Relaxed crystal structures

AgNiPS4 (I4/mcm), relaxed in r2SCAN+rVV10:
{"group": "I4/mcm", "cell": {"a": 6.832, "c": 11.755}, "sites": [["Ag", "4c", 0, 0, 0], ["Ni", "4d", 0, 0.5, 0], ["P", "4b", 0, 0.5, 0.25], ["S", "16l", 0.1588, 0.6588, 0.1331]]}

AgNiPS4 (P42/mbc), relaxed in r2SCAN+rVV10:
{"group": "P4_2/mbc", "cell": {"a": 7.033, "c": 11.799}, "sites": [["Ag", "4d", 0, 0.5, 0.25], ["Ni", "4a", 0, 0, 0], ["P", "4b", 0, 0, 0.25], ["S", "16i", 0.1841, 0.1149, 0.1343]]}

AgNiPS4 (C2/m), relaxed in r2SCAN+rVV10:
{"group": "C2/m", "cell": {"a": 10.873, "b": 7.308, "c": 6.773, "beta": 93.63}, "sites": [["Ag", "2c", 0, 0, 0.5], ["Ag", "2d", 0, 0.5, 0.5], ["Ni", "4g", 0, 0.2414, 0], ["P", "4i", 0.2077, 0, 0.1645], ["S", "8j", 0.1409, 0.2294, 0.2926], ["S", "4i", 0.1293, 0, 0.88], ["S", "4i", 0.4004, 0, 0.1644]]}

AgNiPS4 (C2), relaxed in r2SCAN+rVV10:
{"group": "C2", "cell": {"a": 7.976, "b": 8.663, "c": 5.688, "beta": 131.43}, "sites": [["Ag", "2a", 0, 0, 0], ["Ni", "2a", 0, 0.5338, 0], ["P", "2b", 0, 0.2594, 0.5], ["S", "4c", 0.1831, 0.3736, 0.9224], ["S", "4c", 0.2315, 0.1352, 0.5249]]}

AgNiPS4 (Pna21), relaxed in r2SCAN+rVV10:
{"group": "Pna2_1", "cell": {"a": 12.121, "b": 8.168, "c": 5.869}, "sites": [["Ag", "4a", 0.1392, 0.9889, 0.017], ["Ni", "4a", 0.1686, 0.4938, 0.99], ["P", "4a", 0.4169, 0.2189, 0.0087], ["S", "4a", 0.4185, 0.2131, 0.3615], ["S", "4a", 0.5762, 0.234, 0.8857], ["S", "4a", 0.3409, 0.0164, 0.8777], ["S", "4a", 0.3506, 0.4463, 0.9356]]}

AgNiPS4 (Pna21), relaxed in r2SCAN+rVV10:
{"group": "Pna2_1", "cell": {"a": 11.991, "b": 7.651, "c": 5.942}, "sites": [["Ag", "4a", 0.4224, 0.7441, 0.985], ["Ni", "4a", 0.144, 0.4866, -0.0524], ["P", "4a", 0.404, 0.2466, -0.0326], ["S", "4a", 0.3806, 0.256, 0.3126], ["S", "4a", 0.5722, 0.2839, 0.9045], ["S", "4a", 0.3328, 0.0258, 0.831], ["S", "4a", 0.3257, 0.4622, 0.834]]}

AgNiPS4 (P1), relaxed in r2SCAN+rVV10:
{"group": "P1", "cell": {"a": 5.873, "b": 5.824, "c": 40.163, "alpha": 90.53, "beta": 89.26, "gamma": 120.02}, "sites": [["P", "1a", 0, 0.05, 0], ["S", "1a", -0.026, 0.1986, 0.0471], ["S", "1a", 0.0614, 0.3102, 0.9639], ["S", "1a", 0.2945, -0.0359, 0], ["S", "1a", 0.6503, 0.6984, -0.0066], ["Ag", "1a", 0.3868, 0.6556, 0.0452], ["Ag", "1a", 0.6908, 0.3845, 0.0323], ["Ag", "1a", 0.6262, 0.2882, 0.9579], ["P", "1a", 0.2578, 0.6321, 0.1326], ["S", "1a", 0.2915, -0.1559, 0.1758], ["S", "1a", 0.3102, -0.1211, 0.0936], ["S", "1a", 0.5433, 0.5244, 0.1301], ["S", "1a", -0.093, 0.2931, 0.1321], ["Ag", "1a", 0.6254, 0.3618, 0.1877], ["Ag", "1a", -0.0813, -0.0821, 0.1618], ["Ag", "1a", -0.1435, -0.1787, 0.0865], ["P", "1a", -0.1427, -0.1468, 0.2595], ["S", "1a", -0.2353, -0.0223, 0.3028], ["S", "1a", -0.1303, 0.0727, 0.2202], ["S", "1a", 0.1969, -0.1537, 0.2695], ["S", "1a", 0.5709, 0.4698, 0.2495], ["Ag", "1a", 0.1186, 0.4605, 0.3051], ["Ag", "1a", 0.5132, 0.2644, 0.3063], ["Ag", "1a", 0.2123, 0.5435, 0.2232], ["S", "1a", -0.0383, -0.0918, 0.3672], ["S", "1a", 0.2859, 0.5752, 0.3653], ["S", "1a", 0.6136, 0.2486, 0.3655], ["Ni", "1a", 0.2864, -0.0882, 0.3956], ["Ni", "1a", 0.6205, 0.5802, 0.3951], ["Ni", "1a", -0.0448, 0.2451, 0.3946], ["S", "1a", 0.6235, -0.0847, 0.4242], ["S", "1a", -0.0493, 0.5796, 0.4237], ["S", "1a", 0.2829, 0.2455, 0.424], ["S", "1a", 0.2859, -0.0859, 0.5016], ["S", "1a", 0.6054, 0.5727, 0.5017], ["S", "1a", -0.0534, 0.2567, 0.5017], ["P", "1a", -0.0547, -0.0854, 0.5126], ["P", "1a", -0.0586, -0.0831, 0.5664], ["Ni", "1a", 0.2772, 0.582, 0.5395], ["Ni", "1a", 0.6097, 0.2483, 0.5395], ["S", "1a", 0.601, -0.0833, 0.5774], ["S", "1a", -0.0596, 0.5749, 0.5774], ["S", "1a", 0.2812, 0.2575, 0.5774], ["S", "1a", -0.0671, -0.0728, 0.6593], ["S", "1a", 0.2723, 0.5852, 0.6592], ["S", "1a", 0.592, 0.2443, 0.6593], ["P", "1a", -0.0681, 0.5851, 0.6702], ["P", "1a", -0.0722, 0.5882, 0.724], ["Ni", "1a", 0.5957, -0.0804, 0.6971], ["Ni", "1a", 0.264, 0.2538, 0.6971], ["S", "1a", 0.2676, -0.0711, 0.735], ["S", "1a", 0.5875, 0.5882, 0.735], ["S", "1a", -0.0732, 0.2463, 0.735], ["S", "1a", 0.5787, -0.0873, 0.8169], ["S", "1a", -0.0814, 0.5929, 0.8169], ["S", "1a", 0.2586, 0.2524, 0.8169], ["P", "1a", -0.0816, 0.252, 0.8282], ["P", "1a", -0.0784, 0.2548, 0.8821], ["Ni", "1a", 0.248, -0.081, 0.8543], ["Ni", "1a", 0.5849, 0.5895, 0.8544], ["S", "1a", -0.0847, -0.0905, 0.8924], ["S", "1a", 0.2603, 0.6011, 0.892], ["S", "1a", 0.5787, 0.257, 0.8931]]}

AgNiPS4 (Pnma), relaxed in r2SCAN+rVV10:
{"group": "Pnma", "cell": {"a": 12.937, "b": 7.328, "c": 5.698}, "sites": [["Ni", "4a", 0, 0, 0], ["Ag", "4c", 0.28, 0.25, 0.9902], ["P", "4c", 0.0803, 0.25, 0.3948], ["S", "4c", 0.0848, 0.25, 0.7513], ["S", "4c", 0.4372, 0.25, 0.2778], ["S", "8d", 0.1493, 0.0236, 0.2491]]}

AgNiPS4 (P21/m), relaxed in r2SCAN+rVV10:
{"group": "P2_1/m", "cell": {"a": 5.625, "b": 7.155, "c": 6.621, "beta": 92.71}, "sites": [["Ni", "2a", 0, 0, 0], ["Ag", "2e", 0.0144, 0.25, 0.5081], ["P", "2e", 0.4047, 0.25, 0.1596], ["S", "2e", 0.7701, 0.25, 0.1653], ["S", "2e", 0.227, 0.25, 0.8733], ["S", "4f", 0.2839, 0.0104, 0.2901]]}

AgNiPS4 (P21/c), relaxed in r2SCAN+rVV10:
{"group": "P2_1/c", "cell": {"a": 6.535, "b": 13.79, "c": 6.593, "beta": 113.31}, "sites": [["Ag", "4e", 0.25, 0.2143, 0.7568], ["Ni", "4e", 0.2502, -0.0044, 0.2504], ["P", "4e", 0.7881, 0.0839, 0.1991], ["S", "4e", 0.1115, 0.1374, 0.3678], ["S", "4e", 0.6548, 0.1512, 0.8994], ["S", "4e", 0.869, 0.9468, 0.1209], ["S", "4e", 0.6043, 0.0853, 0.3871]]}

AgNiPS4 (Pnma), relaxed in r2SCAN+rVV10:
{"group": "Pnma", "cell": {"a": 12.209, "b": 7.166, "c": 5.911}, "sites": [["Ag", "4a", 0, 0, 0], ["Ni", "4c", 0.2733, 0.25, -0.0161], ["P", "4c", 0.1019, 0.25, 0.4224], ["S", "4c", 0.1075, 0.25, 0.764], ["S", "4c", 0.4406, 0.25, 0.1834], ["S", "8d", 0.1842, 0.0326, 0.2573]]}

AgNiPS4 (P-1), relaxed in r2SCAN+rVV10:
{"group": "P-1", "cell": {"a": 6.212, "b": 8.721, "c": 10.31, "alpha": 92.89, "beta": 91.87, "gamma": 90.68}, "sites": [["Ag", "2i", 0.0513, 0.1872, 0.152], ["Ag", "2i", 0.3936, 0.4525, 0.8695], ["Ni", "2i", 0.2112, 0.5462, 0.3745], ["Ni", "2i", 0.3431, 0.9271, 0.3836], ["P", "2i", 0.0726, 0.765, 0.1777], ["P", "2i", 0.4169, 0.7321, 0.6672], ["S", "2i", 0.0657, 0.7736, 0.3801], ["S", "2i", 0.1933, 0.5448, 0.1597], ["S", "2i", 0.2073, 0.2073, 0.9183], ["S", "2i", 0.2393, 0.5509, 0.5875], ["S", "2i", 0.2591, 0.2944, 0.3644], ["S", "2i", 0.2969, 0.9374, 0.1683], ["S", "2i", 0.3434, 0.9507, 0.5971], ["S", "2i", 0.3443, 0.7454, 0.8588]]}
